Relaxed structures: Pm-3m SrTiO3(110) on P21/c Pb2O3(100)

2 cells of SrTiO3(110) on 1 of Pb2O3(100), with [1-10] along [010]; the film is strained by +2.5% and +0.2% in the plane and −0.7% along its normal. The learned potential PET-MAD placed the film on the substrate, for up to three pairs of terminations. DFT then relaxed up to 6 Å on each side of the interface, with the rest of the substrate held and the rest of the film rigid, and the same atoms of each slab alone.

The interface (90 O, 32 Pb, 14 Sr and 14 Ti atoms), relaxed in r2SCAN+rVV10:
150
Lattice="5.6587 0 0 0 7.8235 0 0 0 60.48" pbc="T T F"
Pb 4.217 3.003 7.056
Pb 4.272 6.915 7.056
O 0.538 3.888 7.171
O 2.291 7.802 7.167
O 5.07 1.151 8.27
O 3.422 5.063 8.27
Pb 1.425 0.432 8.952
Pb 1.407 4.344 8.953
O 2.553 2.39 9.113
O 0.28 6.3 9.12
O 5.293 3.634 10.196
O 3.198 7.547 10.196
Pb 4.268 1.659 10.29
Pb 4.219 5.57 10.291
O 0.564 0.9 10.904
O 2.264 4.809 10.905
O 3.547 2.048 12.233
O 4.94 5.96 12.233
Pb 1.359 2.694 12.362
Pb 1.47 6.606 12.362
Pb 4.188 0.368 13.909
Pb 4.3 4.28 13.909
O 0.718 1.014 14.037
O 2.111 4.926 14.037
O 3.346 2.185 15.281
O 5.142 6.097 15.281
Pb 1.439 1.354 15.994
Pb 1.39 5.266 15.994
O 0.381 3.303 16.15
O 2.448 7.215 16.15
O 5.278 0.712 17.08
O 3.211 4.623 17.08
Pb 4.219 2.66 17.236
Pb 4.269 6.572 17.236
O 2.313 1.829 17.948
O 0.516 5.741 17.948
O 4.94 3 19.192
O 3.547 6.912 19.192
Pb 1.47 3.647 19.321
Pb 1.359 7.558 19.321
Pb 4.3 1.32 20.868
Pb 4.188 5.232 20.868
O 2.111 1.966 20.996
O 0.718 5.878 20.996
O 5.142 3.138 22.24
O 3.346 7.049 22.24
Pb 1.39 2.307 22.953
Pb 1.439 6.218 22.953
O 0.381 0.343 23.109
O 2.448 4.255 23.109
O 3.211 1.664 24.039
O 5.278 5.576 24.039
Pb 4.269 3.613 24.194
Pb 4.219 7.524 24.194
O 0.516 2.781 24.907
O 2.313 6.693 24.907
O 4.94 0.041 26.151
O 3.547 3.953 26.151
Pb 1.47 0.687 26.28
Pb 1.359 4.599 26.28
Pb 4.188 2.272 27.826
Pb 4.3 6.184 27.826
O 0.718 2.919 27.955
O 2.111 6.83 27.955
O 5.127 0.163 29.231
O 3.374 4.083 29.222
Pb 1.445 3.28 29.873
Pb 1.399 7.179 29.899
O 2.426 1.287 30.147
O 0.394 5.211 30.14
O 5.302 2.615 30.95
O 3.198 6.514 31.032
Pb 4.295 0.63 31.218
Pb 4.216 4.522 31.239
O 2.271 3.7 31.822
O 0.536 7.561 31.862
Pb 1.523 1.826 33.046
Pb 1.343 5.667 33.041
O 3.702 1.245 33.11
O 4.852 4.949 33.211
O 2.278 3.472 34.841
O 2.242 7.41 34.861
Sr 3.803 5.415 35.491
Sr 3.768 1.518 35.636
O 0.684 5.458 35.949
O 0.643 1.555 35.976
Ti 0.995 3.519 36.082
Ti 0.994 7.429 36.105
O 4.754 3.532 36.995
O 4.744 7.38 36.986
O 2.016 3.507 37.538
O 2.016 7.437 37.56
O 3.711 1.563 38.647
Ti 3.774 3.462 38.595
Ti 3.771 7.359 38.597
O 3.679 5.472 38.694
Sr 0.949 1.55 38.778
Sr 0.951 5.453 38.767
O 5.197 3.511 39.908
O 5.201 7.419 39.905
O 2.348 3.498 40.099
O 2.355 7.43 40.107
O 0.914 1.548 41.386
Sr 3.743 1.548 41.386
Ti 0.914 3.504 41.386
O 0.914 5.46 41.386
Sr 3.743 5.46 41.386
Ti 0.914 7.416 41.386
O 2.329 3.504 42.756
O 5.158 3.504 42.756
O 2.329 7.416 42.756
O 5.158 7.416 42.756
Sr 0.914 1.548 44.126
O 3.743 1.548 44.126
Ti 3.743 3.504 44.126
Sr 0.914 5.46 44.126
O 3.743 5.46 44.126
Ti 3.743 7.416 44.126
O 2.329 3.504 45.496
O 5.158 3.504 45.496
O 2.329 7.416 45.496
O 5.158 7.416 45.496
O 0.914 1.548 46.866
Sr 3.743 1.548 46.866
Ti 0.914 3.504 46.866
O 0.914 5.46 46.866
Sr 3.743 5.46 46.866
Ti 0.914 7.416 46.866
O 2.329 3.504 48.236
O 5.158 3.504 48.236
O 2.329 7.416 48.236
O 5.158 7.416 48.236
Sr 0.964 1.546 49.579
O 3.722 1.549 49.607
Ti 3.819 3.503 49.613
Sr 0.964 5.458 49.579
O 3.722 5.461 49.607
Ti 3.819 7.415 49.613
O 2.153 3.503 50.832
O 2.153 7.415 50.832
O 4.959 3.506 51.096
O 4.959 7.417 51.096
Sr 3.861 1.55 52.328
Sr 3.861 5.461 52.328
Ti 1.233 3.505 52.383
Ti 1.233 7.417 52.383
O 0.765 1.55 52.485
O 0.765 5.461 52.485
O 2.637 3.503 53.405
O 2.637 7.415 53.405

The strained slab of Pm-3m SrTiO3(110) alone (42 O, 14 Sr and 14 Ti atoms), relaxed in r2SCAN+rVV10:
70
Lattice="5.6587 0 0 0 7.8235 0 0 0 32" pbc="T T F"
O 2.558 3.504 6.74
O 2.558 7.415 6.74
O 0.714 1.548 7.679
O 0.714 5.46 7.679
Sr 3.788 1.548 7.779
Ti 1.158 3.504 7.771
Sr 3.788 5.46 7.779
Ti 1.158 7.415 7.771
O 4.887 3.504 8.99
O 4.887 7.415 8.99
O 2.087 3.503 9.322
O 2.087 7.415 9.322
O 3.675 1.547 10.508
Ti 3.782 3.504 10.499
O 3.675 5.459 10.508
Ti 3.782 7.416 10.499
Sr 0.925 1.548 10.551
Sr 0.925 5.46 10.551
O 5.163 3.503 11.819
O 5.163 7.415 11.819
O 2.321 3.503 11.938
O 2.321 7.415 11.938
O 0.912 1.547 13.25
Sr 3.741 1.547 13.25
Ti 0.912 3.503 13.25
O 0.912 5.459 13.25
Sr 3.741 5.459 13.25
Ti 0.912 7.415 13.25
O 2.327 3.503 14.62
O 5.156 3.503 14.62
O 2.327 7.415 14.62
O 5.156 7.415 14.62
Sr 0.912 1.547 15.99
O 3.741 1.547 15.99
Ti 3.741 3.503 15.99
Sr 0.912 5.459 15.99
O 3.741 5.459 15.99
Ti 3.741 7.415 15.99
O 2.327 3.503 17.36
O 5.156 3.503 17.36
O 2.327 7.415 17.36
O 5.156 7.415 17.36
O 0.912 1.547 18.73
Sr 3.741 1.547 18.73
Ti 0.912 3.503 18.73
O 0.912 5.459 18.73
Sr 3.741 5.459 18.73
Ti 0.912 7.415 18.73
O 2.327 3.503 20.1
O 5.156 3.503 20.1
O 2.327 7.415 20.1
O 5.156 7.415 20.1
Sr 0.962 1.546 21.443
Sr 0.962 5.457 21.443
O 3.72 1.549 21.471
Ti 3.817 3.502 21.477
O 3.72 5.46 21.471
Ti 3.817 7.414 21.477
O 2.151 3.503 22.696
O 2.151 7.414 22.696
O 4.957 3.505 22.96
O 4.957 7.417 22.96
Sr 3.859 1.549 24.192
Ti 1.231 3.505 24.247
Sr 3.859 5.461 24.192
Ti 1.231 7.417 24.247
O 0.763 1.549 24.349
O 0.763 5.461 24.349
O 2.635 3.503 25.269
O 2.635 7.414 25.269
